Relaxed point defects in Zn2SnGeN4 (I-4)

Each is one defect in a periodic cell, named by the atoms that it adds and removes. Nearby atoms may have rearranged, and its site needn't be the most stable one. Unless it was free, the lattice is the bulk crystal's, which may come from another functional.

One interstitial Ge atom (Ge11N40Sn10Zn20, charge +4), loosely relaxed in r2SCAN:
81
Lattice="4.6466 0 9.166 -9.2932 4.6466 0 -4.6466 -9.2932 0" pbc="T T T"
Sn -7.003 -6.985 0.003
N -5.881 -8.232 1.181
N -8.146 -5.741 1.183
N -3.319 -5.644 1.213
N -5.947 -3.582 1.24
N -10.503 -3.527 1.209
N -8.048 -1.091 1.217
N -3.383 -1.044 1.18
N -10.408 1.134 1.188
N -5.876 1.066 1.202
N -8.036 3.598 1.195
Ge -4.627 -4.612 1.998
Zn -4.636 -7.261 2.31
Ge -11.572 -4.653 2.27
Ge -7.224 -4.632 2.299
Ge -2.035 -4.624 2.301
Zn -9.275 -2.311 2.283
Zn -4.644 -1.977 2.315
Ge -6.986 0.032 2.289
Ge -2.307 0.008 2.299
Zn -4.688 2.291 2.286
Zn -9.215 2.38 2.299
N -5.748 -5.584 3.182
N -3.5 -3.679 3.21
N -3.337 -8.205 3.381
N -1.161 -5.746 3.426
N -8.104 -3.523 3.434
N -5.928 -1.051 3.415
N -1.228 -1.097 3.361
N -8.038 1.124 3.376
N -3.386 1.119 3.355
N -5.879 3.537 3.35
Zn -2.297 -6.966 4.581
Sn -9.349 -4.671 4.613
Zn -6.977 -2.305 4.598
Sn -9.215 0.026 4.633
Sn -4.647 0.047 4.599
Sn 0.039 0.002 4.581
Zn -6.95 2.335 4.575
Zn -2.239 -2.212 4.658
Zn -2.389 2.224 4.665
Sn -4.646 -4.637 4.774
N -1.121 -8.052 5.794
N -8.169 -5.881 5.774
N -3.509 -5.919 5.813
N -5.771 -3.354 5.833
N -1.089 -3.386 5.798
N -8.17 -1.242 5.845
N -3.547 -1.238 5.776
N 1.136 -1.223 5.774
N -5.729 1.285 5.796
N -1.066 1.268 5.762
Ge -9.292 -2.37 6.837
Ge 0.024 -2.255 6.832
Zn -6.898 0.02 6.849
Ge -4.64 -6.984 6.893
Zn -6.986 -4.662 6.885
Zn -2.329 -4.629 6.863
Ge -4.632 -2.284 6.887
Zn -2.306 0.034 6.857
Zn 2.327 0.005 6.887
Ge -4.622 2.337 6.878
N -5.716 -5.861 7.932
N -1.127 -5.937 7.905
N -8.223 -3.429 7.946
N -3.555 -3.412 7.944
N 1.158 -3.33 7.889
N -1.05 -1.191 7.929
N -3.537 1.232 7.93
N -5.691 3.449 7.938
N -5.705 -1.192 7.969
N 1.078 1.213 7.952
Zn 0.051 -4.658 8.581
Zn -4.673 -4.625 9.121
Sn -6.938 -2.361 9.1
Sn -2.325 -2.255 9.099
Zn -4.584 0.015 9.137
Zn -9.268 -4.659 9.152
Sn 2.389 -2.282 9.159
Zn -0.005 0.029 9.153
Sn -2.308 2.332 9.157

One interstitial Ge atom (Ge11N40Sn10Zn20, charge +2), loosely relaxed in r2SCAN:
81
Lattice="4.6466 0 9.166 -9.2932 4.6466 0 -4.6466 -9.2932 0" pbc="T T T"
Zn -4.629 -0.027 -0.001
N -10.421 1.044 1.148
N -5.823 -8.222 1.176
N -8.07 -5.781 1.181
N -3.338 -5.756 1.174
N -10.468 -3.6 1.167
N -5.878 -3.585 1.215
N -7.96 -1.116 1.23
N -3.279 -1.145 1.173
N -5.848 1.09 1.189
N -8.019 3.583 1.162
Zn -4.553 -7.013 2.242
Ge -2.151 -4.752 2.211
Zn -9.3 -2.387 2.245
Zn -0.049 -2.214 2.212
Ge -6.945 -4.821 2.268
Ge -11.567 -4.664 2.26
Ge -2.248 0.053 2.293
Ge -7.089 0.255 2.291
Zn -4.644 2.314 2.295
Ge -4.115 -2.209 2.548
Zn -6.571 -2.267 2.561
N -3.336 -8.208 3.341
N -5.813 -5.825 3.336
N -3.197 -3.673 3.336
N -3.407 1.083 3.337
N -8.177 1.322 3.337
N -7.948 -3.596 3.351
N -10.411 -1.151 3.356
N -1.233 -1.068 3.369
N -5.841 3.555 3.357
N -6.407 -0.747 3.71
Sn -4.583 -4.709 4.547
Sn -4.659 -0.045 4.545
Zn -2.26 -6.987 4.551
Sn -9.267 -4.65 4.592
Zn -2.205 -2.309 4.641
Sn -9.203 0.017 4.562
Sn 0.073 -0.007 4.564
Zn -6.918 2.335 4.582
Zn -2.295 2.277 4.567
Zn -7.039 -2.357 4.943
N -8.131 -5.902 5.753
N -3.483 -5.922 5.766
N -10.366 -3.401 5.794
N -5.658 -3.446 5.766
N -1.044 -3.423 5.796
N -3.504 -1.257 5.771
N 1.155 -1.251 5.785
N -1.044 1.236 5.757
N -5.69 1.252 5.781
N -8.245 -1.207 5.903
Ge -4.596 -6.998 6.844
Zn -2.264 -4.684 6.843
Ge -4.584 -2.343 6.843
Ge 0.067 -2.336 6.844
Zn -2.272 0.013 6.82
Ge -4.577 2.31 6.833
Ge -0.023 -6.974 6.917
Zn -6.929 -4.684 6.852
Zn -6.911 0.011 6.861
Zn 2.363 -0.018 6.858
N -5.659 -5.876 7.907
N -3.53 -3.466 7.908
N -8.179 -3.445 7.909
N 1.112 -3.439 7.943
N -5.663 -1.253 7.916
N -1.008 -1.215 7.906
N -3.503 1.209 7.919
N 1.097 1.175 7.941
N -5.644 3.425 7.907
N -1.071 -5.87 8.002
Sn -2.277 -2.326 9.019
Sn -2.317 -7.014 9.139
Zn -9.244 -4.652 9.13
Zn -4.606 -4.668 9.13
Sn -6.918 -2.366 9.105
Sn 2.444 -2.382 9.066
Zn -4.568 -0.036 9.098
Sn -2.277 2.347 9.11
Zn 0.08 -4.665 9.161

One interstitial Ge atom (Ge11N40Sn10Zn20, charge +3, atomic moments summing to 0.7 μB), loosely relaxed in r2SCAN:
81
Lattice="4.6466 0 9.166 -9.2932 4.6466 0 -4.6466 -9.2932 0" pbc="T T T"
Sn -6.988 -6.979 0.005
Sn -2.276 -2.292 0.001
N -5.873 -8.235 1.184
N -8.143 -5.746 1.184
N -3.266 -5.697 1.238
N -10.483 -3.549 1.212
N -5.992 -3.543 1.249
N -8.07 -1.064 1.22
N -3.394 -1.041 1.187
N -10.41 1.137 1.194
N -5.876 1.07 1.205
N -8.034 3.595 1.198
Ge -4.621 -4.615 1.946
Zn -4.62 -7.249 2.303
Ge -11.566 -4.658 2.273
Ge -7.229 -4.618 2.293
Ge -2.027 -4.641 2.303
Zn -9.274 -2.31 2.284
Zn -4.659 -2.005 2.311
Ge -6.991 0.038 2.29
Ge -2.308 0.008 2.296
Zn -4.683 2.293 2.286
Zn -9.22 2.378 2.299
N -5.747 -5.58 3.173
N -3.5 -3.691 3.208
N -3.334 -8.212 3.384
N -1.149 -5.752 3.442
N -8.112 -3.523 3.442
N -1.234 -1.1 3.362
N -5.928 -1.042 3.413
N -8.039 1.129 3.384
N -3.377 1.127 3.355
N -5.877 3.531 3.357
Zn -2.295 -6.968 4.585
Sn -9.347 -4.673 4.618
Zn -6.976 -2.302 4.593
Zn -2.269 -2.239 4.631
Sn -9.215 0.028 4.644
Sn 0.034 -0.002 4.578
Sn -4.644 0.054 4.593
Zn -6.955 2.339 4.582
Zn -2.359 2.256 4.638
Sn -4.647 -4.644 4.77
N -1.118 -8.056 5.802
N -8.166 -5.889 5.774
N -3.502 -5.923 5.819
N -5.777 -3.354 5.827
N -1.097 -3.378 5.795
N -8.165 -1.242 5.849
N -3.548 -1.235 5.765
N 1.132 -1.219 5.78
N -5.73 1.285 5.798
N -1.064 1.272 5.759
Ge -9.286 -2.369 6.843
Ge 0.012 -2.252 6.835
Zn -2.312 0.038 6.842
Ge -4.633 -6.987 6.894
Zn -6.982 -4.663 6.88
Zn -2.328 -4.623 6.863
Ge -4.636 -2.283 6.873
Zn -6.9 0.019 6.853
Zn 2.328 0.004 6.892
Ge -4.624 2.338 6.879
N -5.714 -5.866 7.93
N -1.12 -5.93 7.899
N -8.216 -3.434 7.946
N -3.562 -3.406 7.933
N 1.147 -3.33 7.885
N -1.064 -1.179 7.924
N -3.537 1.234 7.927
N -5.697 3.442 7.947
N -5.699 -1.19 7.96
N 1.083 1.213 7.961
Zn 0.044 -4.65 8.626
Zn -4.663 -4.63 9.116
Sn -6.917 -2.372 9.104
Sn -2.348 -2.241 9.104
Zn -4.593 0.024 9.132
Zn -9.265 -4.661 9.152
Zn -0.009 0.026 9.155
Sn -2.306 2.331 9.156

One interstitial Ge atom (Ge11N40Sn10Zn20, charge +1, atomic moments summing to 0.7 μB), loosely relaxed in r2SCAN:
81
Lattice="4.6466 0 9.166 -9.2932 4.6466 0 -4.6466 -9.2932 0" pbc="T T T"
Zn -4.607 -4.642 0.01
Zn -4.635 -0.034 0.031
N -6.078 -3.724 1.066
N -5.779 -8.177 1.17
N -8.15 -5.85 1.172
N -3.341 -5.719 1.183
N -10.476 -3.591 1.17
N -8.045 -1.102 1.17
N -3.21 -1.061 1.184
N -10.423 1.064 1.167
N -5.893 1.056 1.199
N -8.026 3.59 1.168
Ge -7.037 -4.845 2.237
Ge -2.141 -4.741 2.232
Zn -9.244 -2.386 2.241
Zn -0.027 -2.219 2.235
Zn -4.546 -6.971 2.253
Ge -11.574 -4.652 2.263
Ge -2.2 0.116 2.308
Ge -7.133 0.154 2.269
Zn -4.69 2.271 2.299
Zn -6.15 -2.414 2.511
Ge -3.885 -2.075 2.706
N -3.337 -8.19 3.348
N -5.829 -5.786 3.317
N -7.969 -3.597 3.334
N -3.372 1.146 3.344
N -8.168 1.269 3.343
N -3.085 -3.676 3.436
N -10.403 -1.174 3.35
N -1.195 -1.04 3.383
N -5.867 3.549 3.359
N -6.37 -0.847 3.615
Sn -4.584 -4.672 4.524
Sn -4.607 -0.097 4.489
Zn -6.924 -6.982 4.576
Zn -2.264 -6.972 4.561
Sn -9.277 -4.654 4.579
Sn -9.241 0.016 4.573
Sn 0.097 0.007 4.59
Zn -6.926 2.306 4.576
Zn -2.166 -2.259 4.722
Zn -7.082 -2.356 4.819
N -5.695 -3.421 5.731
N -5.672 1.215 5.737
N -8.142 -5.894 5.755
N -3.51 -5.912 5.759
N -10.369 -3.404 5.792
N -1.033 -3.419 5.84
N 1.159 -1.263 5.801
N -3.494 -1.24 5.845
N -1.049 1.237 5.77
N -8.24 -1.213 5.878
Zn -6.933 -4.669 6.839
Ge -4.626 -2.335 6.833
Zn -6.914 0.011 6.84
Ge -4.589 2.297 6.81
Ge -4.606 -6.989 6.85
Ge -0.015 -6.974 6.905
Zn -2.291 -4.68 6.851
Ge 0.072 -2.335 6.885
Zn -2.266 0.019 6.861
Zn 2.366 -0.018 6.866
N -5.688 -5.881 7.907
N -3.589 -3.477 7.881
N -8.178 -3.438 7.911
N -5.699 -1.244 7.912
N -3.52 1.221 7.919
N 1.087 1.173 7.942
N -5.647 3.413 7.899
N -1.075 -5.875 7.979
N 1.128 -3.442 7.963
N -1.016 -1.231 7.95
Sn -2.361 -2.331 9.017
Sn -2.32 -7.008 9.132
Zn -9.244 -4.652 9.119
Zn -4.628 -4.677 9.126
Sn 2.439 -2.364 9.092
Sn -6.933 -2.35 9.12
Zn -4.602 -0.02 9.082
Sn -2.293 2.337 9.123

One interstitial Sn atom (Ge10N40Sn11Zn20, charge +4), loosely relaxed in r2SCAN:
81
Lattice="4.6466 0 9.166 -9.2932 4.6466 0 -4.6466 -9.2932 0" pbc="T T T"
Zn -9.293 -4.654 0.035
Sn -11.534 -2.392 0.018
Sn -7.028 -2.227 0.027
Sn -6.948 2.343 0.029
Sn -7.04 -7.021 0.092
Sn -2.239 -2.247 0.084
Zn -9.266 0.034 0.053
Zn -4.625 0.034 0.053
Zn 0.019 -0.008 0.06
Sn -4.659 -4.628 0.327
N -5.855 -8.218 1.246
N -5.832 1.105 1.23
N -8.044 3.589 1.238
N -3.345 -5.78 1.297
N -8.068 -5.692 1.251
N -10.482 -3.582 1.267
N -1.205 -3.563 1.256
N -5.945 -3.474 1.336
N -3.411 -1.052 1.255
N -8.073 -1.039 1.292
Ge -11.599 -4.655 2.332
Zn -9.273 -2.349 2.314
Zn 0.035 -2.262 2.304
Ge -6.908 0.038 2.301
Ge -2.306 0.012 2.349
Zn -4.649 2.331 2.339
Zn -4.658 -7.055 2.391
Ge -7.039 -4.655 2.399
Ge -2.269 -4.614 2.36
Zn -4.607 -2.213 2.406
N -3.365 -8.189 3.412
N -1.254 -5.783 3.38
N -5.874 -5.739 3.37
N -3.4 -3.546 3.388
N -5.882 -1.054 3.429
N -1.226 -1.101 3.408
N -3.373 1.133 3.398
N -7.975 1.173 3.352
N -5.886 3.54 3.405
N -8.06 -3.523 3.452
Sn -9.24 0.016 4.376
Zn -6.955 -6.956 4.62
Zn -2.317 -6.971 4.626
Sn -9.302 -4.676 4.619
Sn -4.654 -4.644 4.602
Zn -6.911 -2.325 4.588
Zn -2.339 -2.293 4.583
Sn -4.605 0.045 4.612
Sn 0.009 0.031 4.602
Zn -6.95 2.349 4.631
N -1.108 -8.062 5.83
N -8.173 -5.883 5.828
N -3.549 -5.902 5.807
N -5.732 -3.387 5.823
N -1.028 -3.381 5.808
N -8.214 -1.239 5.827
N -3.523 -1.233 5.82
N 1.13 -1.199 5.829
N -5.721 1.285 5.831
N -1.091 1.26 5.818
Ge -4.649 -6.974 6.903
Zn -6.913 -4.687 6.883
Zn -2.538 -4.614 6.875
Zn 0.017 -4.63 6.915
Ge -9.231 -2.512 6.895
Ge -4.624 -2.311 6.88
Ge -0.039 -2.105 6.898
Zn -6.72 -0.04 6.864
Zn 2.335 0.013 6.926
Zn -2.352 0.071 6.885
Ge -4.612 2.349 6.919
N -5.691 -5.864 7.985
N -8.155 -3.483 8.004
N -3.571 -3.392 8.008
N -5.676 -1.234 8.016
N -1.115 -1.133 8.013
N -3.568 1.244 8.002
N 1.094 1.227 7.969
N -5.709 3.448 7.978
N -1.009 -5.906 8.074
N 1.006 -3.35 8.092

One interstitial Sn atom (Ge10N40Sn11Zn20, charge +2), loosely relaxed in r2SCAN:
81
Lattice="4.6466 0 9.166 -9.2932 4.6466 0 -4.6466 -9.2932 0" pbc="T T T"
Sn -6.965 -6.976 0.018
Sn -6.969 -2.264 0
Zn -9.279 0.078 0.005
N -1.618 0.541 0.817
N -3.249 -5.482 1.15
N -8.077 -5.723 1.242
N -5.93 -3.583 1.197
N -10.451 -3.482 1.213
N -1.166 -3.425 1.201
N -3.671 -1.224 1.221
N -8.063 -1.01 1.206
N -5.873 1.124 1.211
N -7.968 3.639 1.234
Zn -0.092 0.133 1.962
Sn -4.714 -6.602 2.131
Ge -11.437 -4.602 2.304
Ge -7.055 -4.563 2.304
Ge -2.217 -4.477 2.326
Zn -4.769 -2.408 2.337
Zn -9.265 -2.22 2.306
Ge -2.617 -0.117 2.254
Ge -6.952 0.032 2.291
Zn -9.208 2.25 2.324
Zn -4.662 2.345 2.293
N -1.229 -0.998 3.323
N -3.406 -8.189 3.357
N -1.225 -5.663 3.38
N -8.086 -3.469 3.396
N -3.38 -3.473 3.4
N -5.92 -1.09 3.376
N -8.002 1.127 3.401
N -3.436 1.115 3.369
N -5.837 3.585 3.417
N -5.925 -5.551 3.496
Zn -6.995 -6.94 4.576
Zn -2.297 -6.874 4.6
Sn -9.271 -4.588 4.639
Sn 0.032 -4.594 4.616
Zn -6.985 -2.274 4.608
Zn -2.3 -2.272 4.617
Sn -4.682 -0.004 4.584
Zn -6.955 2.371 4.595
Sn -4.602 -4.506 4.685
Sn -0.034 0.054 4.712
N -1.108 -7.982 5.81
N -8.173 -5.86 5.805
N -3.537 -5.845 5.803
N -1.093 -3.353 5.8
N -5.749 -3.297 5.843
N -8.18 -1.189 5.818
N -3.529 -1.196 5.79
N 1.101 -1.217 5.796
N -5.75 1.258 5.763
N -1.133 1.34 5.815
Ge -4.637 2.302 6.817
Ge -4.651 -6.895 6.889
Ge -0.004 -6.885 6.868
Zn -6.938 -4.602 6.865
Zn -2.31 -4.598 6.898
Ge -0.001 -2.286 6.885
Ge -4.622 -2.245 6.902
Zn -2.334 0.042 6.879
Zn -6.957 0.057 6.886
Zn 2.287 0.062 6.867
N -5.773 3.37 7.816
N 1.091 -3.371 7.939
N -8.175 -3.328 7.925
N -1.092 -1.179 7.93
N -3.56 1.264 7.943
N 1.043 1.278 7.941
N -5.719 -5.796 7.97
N -1.086 -5.833 7.973
N -3.558 -3.373 7.955
N -5.691 -1.138 7.964
Zn -9.314 -4.651 8.723
Zn -0.016 -4.541 9.099
Zn -0.029 0.035 9.136
Sn -2.305 2.349 9.137
Zn -4.603 -4.607 9.161
Sn -6.909 -2.253 9.151
Sn 2.297 -2.232 9.161

One interstitial Sn atom (Ge10N40Sn11Zn20, charge +3, atomic moments summing to 0.7 μB), loosely relaxed in r2SCAN:
81
Lattice="4.6466 0 9.166 -9.2932 4.6466 0 -4.6466 -9.2932 0" pbc="T T T"
Sn -2.365 -2.25 0.007
N -7.894 3.705 1.076
N -8.08 -5.683 1.219
N -3.406 -5.648 1.171
N -1.273 -3.569 1.153
N -5.891 -3.531 1.207
N -10.44 -3.447 1.204
N -8.05 -1.004 1.206
N -3.496 -1.026 1.216
N -5.844 1.124 1.217
N -5.976 -8.176 1.269
Zn -0.193 -0.444 1.913
Sn -4.687 -6.835 2.298
Ge -11.457 -4.563 2.26
Ge -7.029 -4.551 2.273
Ge -2.32 -4.589 2.32
Zn -4.684 -2.309 2.29
Zn -9.248 -2.22 2.304
Ge -6.908 0.009 2.285
Zn -9.224 1.887 2.251
Zn -4.69 2.408 2.291
Ge -2.601 0.095 2.373
N -3.454 -8.215 3.33
N -1.248 -5.694 3.374
N -5.939 -5.64 3.429
N -8.058 -3.479 3.386
N -3.407 -3.494 3.358
N -5.875 -1.085 3.375
N -1.335 -0.955 3.389
N -7.967 1.091 3.417
N -5.884 3.624 3.394
N -3.53 1.222 3.457
Zn -7.03 -6.914 4.646
Zn -2.29 -6.899 4.621
Sn -9.276 -4.582 4.613
Sn 0.008 -4.612 4.618
Sn -4.629 -4.534 4.639
Zn -6.973 -2.27 4.587
Zn -2.336 -2.298 4.59
Sn -4.725 0.032 4.645
Zn -6.964 2.398 4.585
Sn -0.039 0.032 4.724
N -1.103 -7.988 5.806
N -8.206 -5.824 5.84
N -3.538 -5.845 5.777
N -5.746 -3.316 5.807
N -1.099 -3.34 5.783
N -8.175 -1.186 5.798
N -3.538 -1.197 5.776
N 1.112 -1.218 5.815
N -5.795 1.31 5.814
N -1.132 1.339 5.816
Ge -0.001 -6.88 6.85
Zn -6.915 -4.597 6.845
Ge -4.641 -6.896 6.865
Zn -2.322 -4.577 6.868
Ge -4.625 -2.259 6.873
Ge -0.011 -2.283 6.886
Zn -2.345 0.033 6.866
Zn -6.992 0.068 6.892
Zn 2.317 0.055 6.863
Ge -4.664 2.345 6.859
N -1.08 -5.812 7.949
N -3.561 -3.37 7.942
N -8.144 -3.29 7.88
N -1.088 -1.168 7.934
N -5.697 -1.137 7.924
N -3.576 1.266 7.936
N 1.063 1.261 7.927
N -5.753 3.449 7.937
N -5.695 -5.802 7.95
N 1.066 -3.366 7.968
Zn -9.125 -4.654 8.733
Sn -2.375 -6.893 9.106
Zn -4.622 -4.583 9.147
Zn -0.045 -4.554 9.12
Sn -6.896 -2.253 9.119
Zn -4.615 0.03 9.126
Zn -0.023 0.046 9.125
Sn -2.255 2.302 9.095
Sn -2.325 -2.265 9.153

N in place of one Zn atom (Ge10N41Sn10Zn19, charge +1), loosely relaxed in r2SCAN:
80
Lattice="4.6466 0 9.166 -9.2932 4.6466 0 -4.6466 -9.2932 0" pbc="T T T"
Sn -6.904 -7.043 0.036
Sn -2.338 -2.324 0.019
Zn -0.015 -0.052 0.043
Zn -9.322 -0.016 0.009
Sn -6.965 2.297 0.008
Sn -11.697 -2.386 0.061
N -5.915 -3.488 1.133
N -8.057 -5.757 1.174
N -10.517 -3.568 1.24
N -1.269 -3.622 1.222
N -8.098 -1.067 1.231
N -3.469 -1.129 1.234
N -1.281 0.922 1.163
N -5.861 1.041 1.206
N -8.051 3.537 1.224
N -3.509 -5.758 1.547
N -4.8 -5.904 1.772
Ge -7.015 -4.595 2.148
Ge -11.607 -4.685 2.325
Zn -9.29 -2.325 2.303
Zn -4.676 -2.323 2.284
Zn 0.006 -2.326 2.31
Ge -2.322 -0.053 2.28
Ge -6.975 -0.001 2.297
Zn -4.627 2.28 2.273
Ge -2.251 -4.562 2.475
N -5.429 -5.557 2.888
N -5.841 3.478 3.347
N -3.286 -8.235 3.413
N -1.198 -5.741 3.435
N -7.989 -3.617 3.377
N -3.369 -3.451 3.438
N -5.918 -1.127 3.368
N -1.242 -1.122 3.389
N -8.04 1.099 3.381
N -3.402 1.061 3.373
Sn 0.046 0.029 4.517
Zn -2.298 -7.02 4.582
Sn -9.292 -4.696 4.571
Sn -4.541 -4.627 4.623
Zn -6.965 -2.348 4.58
Sn -9.241 0.008 4.641
Sn -4.686 -0.033 4.583
Zn -6.962 2.327 4.589
Zn -2.286 -2.259 4.66
Zn -2.459 2.096 4.741
N -8.182 -5.926 5.8
N -3.517 -5.922 5.805
N -10.352 -3.438 5.799
N -5.76 -3.449 5.785
N -1.094 -3.408 5.829
N -8.161 -1.28 5.812
N -3.596 -1.249 5.838
N 1.103 -1.243 5.785
N -5.758 1.222 5.806
N -1.065 1.244 5.779
Ge -4.628 -6.985 6.894
Zn -6.976 -4.681 6.89
Zn -2.328 -4.66 6.886
Ge -9.276 -2.357 6.87
Ge -4.698 -2.343 6.901
Ge 0.01 -2.294 6.86
Zn -6.972 -0.016 6.894
Zn -2.324 0.004 6.871
Zn 2.326 -0.016 6.876
Ge -4.663 2.286 6.891
N -1.08 -5.912 7.93
N -1.071 -1.189 7.926
N 1.093 1.215 7.949
N -5.724 -5.89 7.957
N -8.237 -3.465 7.977
N -3.59 -3.427 7.953
N 1.076 -3.424 7.951
N -5.796 -1.261 8.019
N -3.577 1.191 7.965
N -5.727 3.382 7.956
Zn -0.194 -4.513 8.969
Sn -2.372 -2.234 9.108
Zn -4.662 -4.66 9.16
Zn 0.031 -0.007 9.161

N in place of one Zn atom (Ge10N41Sn10Zn19, charge +3), loosely relaxed in r2SCAN:
80
Lattice="4.6466 0 9.166 -9.2932 4.6466 0 -4.6466 -9.2932 0" pbc="T T T"
Sn -6.984 -2.323 0.002
Zn -4.699 0.031 0
N -0.018 -0.017 0.57
N -5.517 -8.536 1.075
N -8.419 3.876 1.067
N -8.001 -5.809 1.2
N -3.414 -5.72 1.198
N -10.526 -3.578 1.187
N -5.874 -3.581 1.198
N -1.252 -3.571 1.201
N -8.087 -1.065 1.201
N -3.432 -1.063 1.187
N -5.964 1.167 1.195
Zn -4.665 2.326 2.24
Ge -6.949 -4.668 2.277
Ge -2.333 -4.647 2.298
Zn -9.27 -2.3 2.292
Zn -4.69 -2.343 2.29
Ge -7.01 0.023 2.275
Zn -4.506 -6.825 2.422
Ge -11.563 -4.483 2.394
Zn -0.153 -2.46 2.412
Ge -2.41 -0.167 2.41
N -8.049 -3.577 3.334
N -5.904 -1.067 3.332
N -3.378 1.094 3.342
N -5.943 3.551 3.326
N -3.437 -8.155 3.426
N -5.884 -5.773 3.368
N -1.254 -5.753 3.37
N -3.414 -3.54 3.372
N -1.224 -1.135 3.424
N -8.079 1.128 3.359
Zn -6.974 -2.324 4.536
Zn -2.298 -6.918 4.649
Sn -9.291 -4.65 4.569
Sn -0.005 -4.659 4.599
Sn -4.659 -4.633 4.606
Sn -4.679 0.004 4.587
Zn -6.999 2.332 4.58
Zn -2.325 2.319 4.591
Zn -2.364 -2.375 4.651
Sn -0.006 0.005 4.658
N -1.098 -8.053 5.781
N -8.208 -5.906 5.77
N -3.559 -5.883 5.825
N -5.775 -3.392 5.789
N -1.101 -3.408 5.817
N -8.177 -1.257 5.767
N -3.565 -1.239 5.794
N 1.107 -1.247 5.818
N -5.773 1.265 5.769
N -1.122 1.255 5.828
Ge -9.251 -2.357 6.85
Ge -4.66 -6.963 6.892
Zn -7.007 -4.646 6.866
Zn -2.328 -4.635 6.887
Ge -4.667 -2.326 6.876
Ge -0.005 -2.321 6.895
Zn -6.982 -0.004 6.86
Zn -2.345 -0.014 6.884
Zn 2.35 0.002 6.887
Ge -4.687 2.348 6.851
N -1.025 -5.887 7.937
N -8.191 -3.441 7.935
N 1.071 -3.437 7.945
N -5.731 -1.212 7.943
N -3.635 1.232 7.939
N -5.754 3.431 7.946
N -5.742 -5.847 7.966
N -3.583 -3.428 7.958
N -1.087 -1.215 7.968
N 1.073 1.206 7.965
Sn -2.279 -6.983 9.078
Sn -6.982 -2.317 9.13
Sn 2.315 -2.332 9.137
Sn -2.397 2.346 9.078
Zn -4.622 -4.667 9.159
Zn 0.004 -4.637 9.162
Zn -4.674 -0.014 9.161

N in place of one Zn atom (Ge10N41Sn10Zn19, charge -1), loosely relaxed in r2SCAN:
80
Lattice="4.6466 0 9.166 -9.2932 4.6466 0 -4.6466 -9.2932 0" pbc="T T T"
Sn -7.13 2.474 0.04
N -1.313 0.696 1.061
N -5.893 1.076 1.128
N -4.588 -8.617 1.23
N -8.012 -5.825 1.168
N -3.354 -5.691 1.179
N -10.509 -3.562 1.2
N -5.883 -3.618 1.173
N -1.206 -3.541 1.169
N -3.5 -1.174 1.188
N -8.071 -1.081 1.182
N -8.648 4.18 1.57
Ge -6.952 -4.714 2.249
Ge -6.961 0.022 2.224
Zn -4.68 2.279 2.21
Ge -2.276 -4.615 2.259
Zn -4.694 -2.388 2.273
Zn -9.268 -2.318 2.269
Zn -0.074 -2.298 2.268
Ge -2.427 -0.178 2.33
Zn -4.37 -6.854 2.435
Ge -11.606 -4.526 2.353
N -5.846 -5.806 3.329
N -1.212 -5.723 3.347
N -8.031 -3.605 3.32
N -5.917 -1.108 3.322
N -3.419 1.057 3.323
N -8.054 1.155 3.284
N -5.922 3.538 3.303
N -3.394 -3.568 3.357
N -1.295 -1.132 3.457
N -3.289 -8.114 3.569
Zn -6.969 -2.346 4.536
Sn -9.255 0.033 4.543
Zn -2.315 2.27 4.539
Sn -9.29 -4.677 4.551
Sn -4.631 -4.667 4.583
Zn -2.35 -2.372 4.637
Sn -4.669 -0.038 4.562
Sn 0.006 0.007 4.601
Zn -6.97 2.319 4.557
Zn -2.233 -6.882 4.685
N -8.188 -5.944 5.717
N -5.739 -3.41 5.748
N -8.167 -1.23 5.728
N -5.757 1.224 5.732
N -3.537 -5.877 5.83
N -10.336 -3.401 5.774
N -1.09 -3.435 5.797
N -3.562 -1.266 5.79
N 1.097 -1.27 5.771
N -1.095 1.246 5.791
Zn -6.972 -4.7 6.841
Ge -9.205 -2.357 6.843
Ge -4.654 2.304 6.84
Ge -4.649 -6.982 6.89
Zn -2.301 -4.665 6.902
Ge -4.661 -2.343 6.866
Ge 0.014 -2.348 6.862
Zn -6.95 -0.013 6.853
Zn -2.327 0.005 6.876
Zn 2.383 -0.026 6.854
N -8.117 -3.427 7.829
N -5.722 -5.891 7.931
N -1.016 -5.912 7.94
N 1.089 -3.446 7.934
N -1.079 -1.253 7.924
N -5.713 -1.233 7.947
N -3.556 1.211 7.892
N 1.104 1.183 7.926
N -5.726 3.391 7.859
N -3.579 -3.446 7.952
Sn -2.238 -7.061 9.107
Zn 0.033 -4.654 9.144
Sn -7 -2.368 9.113
Sn -2.328 -2.336 9.146
Sn 2.364 -2.286 9.094
Zn -4.625 0.016 9.111
Zn -0.03 -0.002 9.131
Zn -4.651 -4.712 9.153
